Relaxed structures from a DFT study of the aqueous equilibrium [In(H2O)6]³⁺ + C5H5N ⇌ [In(C5H5N)(H2O)5]³⁺ + H2O; ligand, in any protonation state: pyridine

They can include metastable forms and fragments. Learned potentials proposed many of the starting structures.

A dissolved species (5 C, 15 H, 1 In, 1 N and 5 O atoms, charge +3, singlet), relaxed in B3LYP-D4 in a continuum of water:
27
pbc="F F F"
In 0.45 -0.712 -0.752
C -0.36 1.933 0.636
C -0.93 2.789 1.571
C -1.621 2.242 2.655
C -1.721 0.853 2.77
C -1.13 0.054 1.798
N -0.464 0.592 0.755
H 0.19 2.311 -0.227
H -0.83 3.868 1.443
H -2.078 2.893 3.404
H -2.251 0.385 3.6
H -1.182 -1.034 1.841
O -1.311 -2.054 -0.831
O 1.37 -2.07 -2.241
O -0.412 0.414 -2.462
O 2.321 0.473 -0.837
O 1.307 -2.09 0.754
H 0.097 0.354 -3.29
H -1.853 -1.974 -1.636
H 2.068 -1.667 -2.787
H 1.6 -1.677 1.586
H 2.507 0.891 -1.696
H -1.122 -3.003 -0.723
H 0.747 -2.491 -2.861
H 3.127 -0.018 -0.594
H -0.576 1.362 -2.314
H 2.057 -2.623 0.435

A dissolved species (5 C, 17 H, 1 In, 1 N and 6 O atoms, charge +3, singlet), relaxed in B3LYP-D4 in a continuum of water:
30
pbc="F F F"
In 0.364 0.121 -1.028
C -1.404 0.403 1.503
C -1.859 0.198 2.801
C -1.152 -0.67 3.636
C -0.008 -1.305 3.144
C 0.39 -1.055 1.836
N -0.3 -0.216 1.037
H -1.924 1.07 0.815
H -2.757 0.715 3.143
H -1.487 -0.85 4.66
H 0.574 -1.99 3.762
H 1.276 -1.527 1.409
O 1.404 2.077 -0.295
O 0.941 0.402 -3.126
O 0.768 -2.113 -1.408
O -1.579 -0.908 -1.81
O 2.578 -0.308 -0.608
O -1.091 1.825 -1.56
H 0.916 2.568 0.388
H 1.596 2.723 -0.995
H 1.87 0.186 -3.323
H 0.79 1.302 -3.468
H 1.252 -2.585 -0.71
H -0.073 -2.588 -1.521
H -1.853 -0.639 -2.703
H -2.359 -0.776 -1.244
H 3.095 0.504 -0.478
H 3.053 -0.833 -1.274
H -0.979 2.656 -1.07
H -2.039 1.615 -1.514

A dissolved species (5 C, 15 H, 1 In, 1 N and 5 O atoms, charge +3, singlet), relaxed in B3LYP-D4 in a continuum of water:
27
pbc="F F F"
In 1.13 0.094 0.045
C -1.776 0.58 1.003
C -3.164 0.515 1.029
C -3.825 -0.22 0.042
C -3.074 -0.869 -0.941
C -1.689 -0.762 -0.909
N -1.059 -0.049 0.048
H -1.214 1.14 1.752
H -3.712 1.037 1.815
H -4.915 -0.287 0.039
H -3.549 -1.454 -1.73
H -1.059 -1.249 -1.656
O 1.247 0.27 -2.165
O 1.395 -2.105 -0.057
O 1.093 2.295 0.275
O 3.333 0.289 0.066
O 1.269 -0.025 2.254
H 1.637 1.101 -2.488
H 1.727 -0.448 -2.615
H 2.238 -2.405 -0.44
H 0.695 -2.6 -0.518
H 0.382 2.759 -0.202
H 1.921 2.749 0.039
H 3.782 -0.183 0.79
H 3.78 0.019 -0.755
H 1.615 -0.868 2.598
H 1.792 0.677 2.68

A dissolved species (5 C, 17 H, 1 In, 1 N and 6 O atoms, charge +3, singlet), relaxed in B3LYP-D4 in a continuum of water:
30
pbc="F F F"
In -0.399 -0.631 0.688
C 0.881 1.944 -0.451
C 1.404 2.837 -1.379
C 1.443 2.468 -2.725
C 0.956 1.213 -3.101
C 0.447 0.369 -2.122
N 0.414 0.735 -0.824
H 0.829 2.185 0.611
H 1.773 3.806 -1.042
H 1.849 3.151 -3.475
H 0.968 0.884 -4.141
H 0.057 -0.62 -2.365
O 0.426 -2.504 -0.36
O -2.194 0.853 0.782
O -2.031 -1.41 -0.728
O -0.078 0.681 2.533
O -1.275 -2.019 2.156
O 1.808 -0.865 1.402
H 0.955 -3.091 0.205
H -0.213 -3.075 -0.817
H -2.939 0.555 1.33
H -1.976 1.745 1.1
H -2.733 -0.757 -0.89
H -2.485 -2.215 -0.423
H -0.843 0.768 3.127
H 0.678 0.437 3.093
H -1.096 -2.96 1.977
H -1.002 -1.858 3.077
H 2.433 -1.071 0.686
H 1.945 -1.556 2.073

A dissolved species with 12 outer waters (5 C, 39 H, 1 In, 1 N and 17 O atoms, charge +3, singlet), relaxed in B3LYP-D4 in a continuum of water:
63
pbc="F F F"
In 0.085 0.237 0.641
C -1.092 2.018 2.957
C -2.024 2.673 3.756
C -3.382 2.532 3.461
C -3.761 1.743 2.372
C -2.772 1.12 1.618
N -1.465 1.258 1.911
H -0.021 2.099 3.148
H -1.682 3.281 4.595
H -4.136 3.033 4.072
H -4.81 1.607 2.104
H -3.02 0.496 0.759
O -1.232 -1.507 0.444
O 1.509 -0.862 -0.667
O -0.856 1.287 -1.041
O 1.514 1.906 0.719
O 0.943 -0.46 2.524
H -0.346 1.295 -1.898
H -1.579 -1.672 -0.475
H 2.345 -0.365 -0.905
H 0.367 -1.116 3.017
H 1.691 2.262 -0.191
H -0.849 -2.368 0.77
H 1.095 -1.125 -1.541
H 2.41 1.598 1.057
H -1.779 1.044 -1.308
H 1.864 -0.84 2.52
O 0.374 -1.458 -2.991
H 0.725 -2.186 -3.525
H -0.561 -1.695 -2.766
O -0.137 -3.746 1.433
H 0.803 -3.704 1.126
H -0.478 -4.615 1.175
O 2.38 -3.176 0.57
H 2.105 -2.4 0.025
H 2.883 -3.757 -0.021
O -3.168 0.663 -2.283
H -4.071 0.94 -2.064
H -2.94 1.088 -3.145
O -2.142 1.775 -4.588
H -2.353 1.323 -5.421
H -2.352 2.709 -4.751
O 3.717 0.491 -1.34
H 3.306 1.332 -1.657
H 4.266 0.158 -2.066
O 3.405 -1.503 2.448
H 3.21 -2.242 1.821
H 3.753 -1.906 3.258
O 2.132 2.633 -1.844
H 2.368 3.529 -2.128
H 1.5 2.281 -2.512
O 0.354 1.259 -3.43
H 0.433 0.278 -3.456
H -0.45 1.479 -3.952
O -0.513 -2.306 3.747
H -1.448 -2.061 3.821
H -0.472 -2.954 3.006
O -2.143 -1.819 -2.053
H -2.737 -2.555 -2.262
H -2.654 -0.984 -2.205
O 3.936 1.015 1.374
H 4.115 0.801 0.433
H 3.837 0.137 1.804

A dissolved species with 12 outer waters (5 C, 41 H, 1 In, 1 N and 18 O atoms, charge +3, singlet), relaxed in B3LYP-D4 in a continuum of water:
66
pbc="F F F"
In 0.339 0.575 -0.556
C 2.042 3.083 -1.277
C 2.721 4.025 -2.042
C 2.72 3.892 -3.432
C 2.037 2.819 -4.011
C 1.378 1.917 -3.182
N 1.384 2.053 -1.842
H 2.018 3.143 -0.189
H 3.24 4.847 -1.547
H 3.245 4.617 -4.059
H 2.012 2.675 -5.091
H 0.829 1.065 -3.585
O 1.464 -1.167 -1.568
O -1.514 1.965 -0.751
O -0.984 -0.091 -2.34
O 0.326 1.835 1.342
O -0.768 -0.913 0.589
O 2.449 0.425 0.438
H 1.829 -1.792 -0.892
H 0.888 -1.737 -2.132
H -2.25 1.588 -0.205
H -1.333 2.868 -0.395
H -1.905 0.194 -2.238
H -0.991 -1.061 -2.553
H -0.465 1.72 1.933
H 1.117 1.846 1.942
H -0.693 -1.86 0.282
H -0.579 -0.926 1.576
H 3.118 0.066 -0.165
H 2.446 -0.177 1.23
O -0.595 -4.266 -4.949
H 0.144 -4.892 -5.01
H -1.388 -4.822 -5.003
O -3.19 0.548 0.831
H -2.599 -0.219 0.697
H -4.114 0.244 0.661
O -0.61 4.305 0.36
H -0.1 3.646 0.876
H -1.193 4.735 1.004
O 2.371 2.08 3.09
H 2.114 1.749 3.965
H 3.118 1.518 2.828
O 2.184 -2.982 0.357
H 2.949 -3.573 0.293
H 2.286 -2.48 1.201
O -0.501 -2.663 -2.731
H -0.616 -3.189 -1.91
H -0.542 -3.275 -3.504
O 2.241 -1.284 2.498
H 1.341 -1.117 2.876
H 2.861 -1.29 3.242
O -1.79 1.439 2.967
H -2.483 1.188 2.307
H -2.149 2.171 3.489
O -0.339 -0.893 3.194
H -0.834 -0.066 3.383
H -0.812 -1.627 3.659
O -1.587 -2.957 4.476
H -2.497 -3.11 4.173
H -1.135 -3.801 4.321
O -0.443 -3.475 -0.111
H -0.88 -4.137 0.447
H 0.519 -3.508 0.112
O -5.793 -0.179 0.389
H -6.012 -0.286 -0.551
H -6.046 -1.024 0.794
